Computed properties of Li3TlTe2Se (P4/mmm)

Li3TlTe2Se was modelled from Li3TlTe3 (Pm-3m; itself a randomly generated crystal) by replacing 33.3% of the Te by Se in an ordered pattern.

VASP relaxed the cell in PBEsol, with PBE PAW potentials (Li_sv, Se, Te, Tl_d), a 520 eV cutoff, Gaussian smearing of 0.1 eV. A copy was also relaxed with the machine-learned potential PET-MAD-S 1.6, r2SCAN (GPAW) and PBE (GPAW).

Computing times, on virtual CPUs of a shared server
Method | k-points | One run
PBEsol (VASP) | 6×6×6 | not given
PBE (GPAW) | 6×6×6 | 3.4 min on 2 CPUs
r2SCAN (GPAW) | 6×6×6 | 3.1 min on 8 CPUs
PET-MAD-S 1.6 | n/a | under 1 s on 1 CPU
One run is the wall time to compute the 7-atom cell from scratch, at fixed geometry with those k-points, plus any analysis of its bands, orbitals and charges, which differs between methods.

A machine-learned potential finds that this structure, once disturbed, distorts and gains at least 66 meV per atom. The density of states is a broadened average over interpolated bands, and can be 20% or more from the value at the Fermi level itself. PBEsol: This metal's shear constants change too much with the k-mesh or smearing to give.

The crystal is tetragonal (P4/mmm). Its primitive cell in POSCAR format:
Li3TlTe2Se
1.0
5.8735 0 0
0 5.8735 0
0 0 5.6546
Li Se Te Tl
3 1 2 1
Direct
0 0.5 0
0.5 0 0
0 0 0.5
0.5 0.5 0
0 0.5 0.5
0.5 0 0.5
0.5 0.5 0.5

Method | Formation energy (eV/atom) | Volume per atom (Å³) | Bulk modulus (GPa) | Density of states within 0.4 eV of E_F (states/eV per atom)
PBEsol | −0.538 | 27.87 | 33 | 0.33
PET-MAD-S 1.6 | −0.677 | 28.78 | 30 | n/a
r2SCAN | n/a | 28.77 | 31 | 0.30
PBE | −0.549 | 29.12 | n/a | 0.34

It has no band gap in PBEsol, and the states at the Fermi level are mainly Te p and Se p.

At 0 K, local-orbital revPBE in the program SIESTA finds it unstable, with imaginary vibration at the zone centre (down to 88i cm⁻¹).